Relaxed structures: P-3m1 CaMg2Bi2(0001) on P63/mmc WS2(0001)

4 cells of CaMg2Bi2(0001) on 9 of WS2(0001), with [1-210] along [11-20]; the film is strained by +0.4% and +0.4% in the plane and −0.2% along its normal. The learned potential PET-MAD placed the film on the substrate, for up to three pairs of terminations. DFT then relaxed up to 6 Å on each side of the interface, with the rest of the substrate held and the rest of the film rigid, and the same atoms of each slab alone.

The interface (24 Bi, 12 Ca, 24 Mg, 72 S and 36 W atoms), relaxed in r2SCAN+rVV10:
168
Lattice="9.5022 0 0 -4.7511 8.2292 0 0 0 60.48" pbc="T T F"
S 1.585 0.913 7.829
S 4.752 0.913 7.829
S 7.92 0.913 7.829
S 0.001 3.656 7.829
S 3.169 3.656 7.829
S 6.336 3.656 7.829
S -1.583 6.399 7.829
S 1.585 6.399 7.829
S 4.752 6.399 7.829
W -0.001 1.827 9.39
W 3.167 1.827 9.39
W 6.334 1.827 9.39
W -1.584 4.57 9.39
W 1.583 4.57 9.39
W 4.751 4.57 9.39
W -3.168 7.314 9.39
W 0 7.314 9.39
W 3.167 7.314 9.39
S 1.584 0.914 10.953
S 4.751 0.914 10.953
S 7.919 0.914 10.953
S 0 3.657 10.953
S 3.168 3.657 10.953
S 6.335 3.657 10.953
S -1.584 6.4 10.953
S 1.584 6.4 10.953
S 4.751 6.4 10.953
S 0 1.829 14.005
S 3.167 1.829 14.005
S 6.335 1.829 14.005
S -1.584 4.572 14.005
S 1.584 4.572 14.005
S 4.751 4.572 14.005
S -3.167 7.315 14.005
S 0 7.315 14.005
S 3.167 7.315 14.005
W 1.584 0.914 15.567
W 4.751 0.914 15.567
W 7.918 0.914 15.567
W 0 3.657 15.567
W 3.167 3.657 15.567
W 6.335 3.657 15.567
W -1.584 6.401 15.567
W 1.584 6.401 15.567
W 4.751 6.401 15.567
S 0 1.829 17.129
S 3.167 1.829 17.129
S 6.335 1.829 17.129
S -1.584 4.572 17.129
S 1.584 4.572 17.129
S 4.751 4.572 17.129
S -3.167 7.315 17.129
S 0 7.315 17.129
S 3.167 7.315 17.129
S 1.584 0.914 20.215
S 4.751 0.914 20.215
S 7.918 0.914 20.215
S 0 3.657 20.215
S 3.167 3.657 20.215
S 6.335 3.657 20.215
S -1.584 6.401 20.215
S 1.584 6.401 20.215
S 4.751 6.401 20.215
W 0 1.829 21.777
W 3.167 1.829 21.777
W 6.335 1.829 21.777
W -1.584 4.572 21.777
W 1.584 4.572 21.777
W 4.751 4.572 21.777
W -3.167 7.315 21.777
W 0 7.315 21.777
W 3.167 7.315 21.777
S 1.584 0.914 23.339
S 4.751 0.914 23.339
S 7.918 0.914 23.339
S 0 3.657 23.339
S 3.167 3.657 23.339
S 6.335 3.657 23.339
S -1.584 6.401 23.339
S 1.584 6.401 23.339
S 4.751 6.401 23.339
S -0.003 1.837 26.371
S 3.182 1.836 26.423
S 6.315 1.836 26.423
S 4.748 4.549 26.424
S -1.595 4.564 26.415
S 1.589 4.565 26.416
S -3.162 7.306 26.372
S -0.003 7.32 26.415
S 3.154 7.306 26.373
W 1.571 0.906 27.933
W 7.926 0.906 27.934
W 4.748 6.409 27.935
W 4.748 0.904 27.999
W -0.003 3.65 27.966
W 3.158 3.658 28.001
W 6.339 3.658 28
W -1.59 6.4 27.966
W 1.585 6.4 27.967
S -0.003 1.813 29.503
S -3.182 7.319 29.504
S 3.176 7.319 29.505
S 3.136 1.808 29.553
S 6.36 1.809 29.553
S -1.569 4.579 29.558
S 1.563 4.579 29.559
S 4.748 4.602 29.554
S -0.003 7.293 29.558
Mg -0.005 5.463 32.144
Mg 2.415 1.38 32.219
Mg 7.069 1.38 32.22
Mg 4.742 5.414 32.218
Bi -0.008 2.729 32.994
Bi -2.373 6.832 32.986
Bi 2.361 6.835 32.994
Bi 4.742 2.725 33.124
Ca -2.366 4.106 34.923
Ca 2.348 4.106 34.922
Ca -0.009 8.19 34.923
Ca 4.744 8.209 34.892
Bi 2.363 1.351 36.752
Bi 7.121 1.35 36.751
Bi -0.009 5.467 36.766
Bi 4.742 5.471 36.752
Mg -0.009 2.724 37.752
Mg 4.742 2.724 37.752
Mg -2.384 6.839 37.752
Mg 2.367 6.839 37.752
Mg 2.367 1.353 39.717
Mg 7.118 1.353 39.717
Mg -0.009 5.467 39.717
Mg 4.742 5.467 39.717
Bi -0.009 2.724 40.708
Bi 4.742 2.724 40.708
Bi -2.384 6.839 40.708
Bi 2.367 6.839 40.708
Ca 2.367 4.096 42.552
Ca 7.118 4.096 42.552
Ca -0.009 8.21 42.552
Ca 4.742 8.21 42.552
Bi 2.367 1.353 44.396
Bi 7.118 1.353 44.396
Bi -0.009 5.467 44.396
Bi 4.742 5.467 44.396
Mg -0.009 2.724 45.387
Mg 4.742 2.724 45.387
Mg -2.384 6.839 45.387
Mg 2.367 6.839 45.387
Mg 2.367 1.353 47.352
Mg 7.118 1.353 47.352
Mg -0.009 5.467 47.352
Mg 4.742 5.467 47.352
Bi -0.009 2.724 48.344
Bi 4.742 2.724 48.344
Bi -2.384 6.839 48.344
Bi 2.367 6.839 48.344
Ca 2.368 4.101 50.199
Ca 7.119 4.101 50.199
Ca -0.008 8.215 50.199
Ca 4.744 8.215 50.199
Bi 2.365 1.355 52.161
Bi 7.116 1.355 52.161
Bi -0.01 5.469 52.161
Bi 4.741 5.469 52.161
Mg -0.012 2.725 52.768
Mg 4.739 2.725 52.768
Mg -2.388 6.84 52.768
Mg 2.363 6.84 52.768

The strained slab of P-3m1 CaMg2Bi2(0001) alone (24 Bi, 12 Ca and 24 Mg atoms), relaxed in r2SCAN+rVV10:
60
Lattice="9.5022 0 0 -4.7511 8.2292 0 0 0 33.6" pbc="T T F"
Mg 2.366 1.352 6.558
Mg 7.117 1.352 6.557
Mg -0.008 5.467 6.558
Mg 4.743 5.467 6.558
Bi -0.009 2.723 7.187
Bi 4.743 2.723 7.185
Bi -2.383 6.838 7.186
Bi 2.368 6.838 7.187
Ca 2.37 4.093 9.163
Ca 7.12 4.092 9.162
Ca -0.008 8.207 9.161
Ca 4.744 8.207 9.162
Bi 2.367 1.351 10.997
Bi 7.118 1.35 10.997
Bi -0.009 5.465 10.997
Bi 4.742 5.465 10.997
Mg -0.009 2.722 11.998
Mg 4.742 2.722 11.998
Mg -2.384 6.837 11.998
Mg 2.367 6.837 11.998
Mg 2.367 1.351 13.964
Mg 7.118 1.351 13.964
Mg -0.009 5.465 13.964
Mg 4.742 5.465 13.964
Bi -0.009 2.722 14.955
Bi 4.742 2.722 14.955
Bi -2.384 6.837 14.955
Bi 2.367 6.837 14.955
Ca 2.367 4.094 16.799
Ca 7.118 4.094 16.799
Ca -0.009 8.208 16.799
Ca 4.742 8.208 16.799
Bi 2.367 1.351 18.643
Bi 7.118 1.351 18.643
Bi -0.009 5.465 18.643
Bi 4.742 5.465 18.643
Mg -0.009 2.722 19.634
Mg 4.742 2.722 19.634
Mg -2.384 6.837 19.634
Mg 2.367 6.837 19.634
Mg 2.367 1.351 21.599
Mg 7.118 1.351 21.599
Mg -0.009 5.465 21.599
Mg 4.742 5.465 21.599
Bi -0.009 2.722 22.59
Bi 4.742 2.722 22.59
Bi -2.384 6.837 22.59
Bi 2.367 6.837 22.59
Ca 2.368 4.099 24.445
Ca 7.119 4.099 24.445
Ca -0.008 8.213 24.445
Ca 4.744 8.213 24.445
Bi 2.365 1.353 26.408
Bi 7.116 1.353 26.408
Bi -0.01 5.467 26.408
Bi 4.741 5.467 26.408
Mg -0.012 2.723 27.015
Mg 4.739 2.723 27.015
Mg -2.388 6.838 27.015
Mg 2.363 6.838 27.015
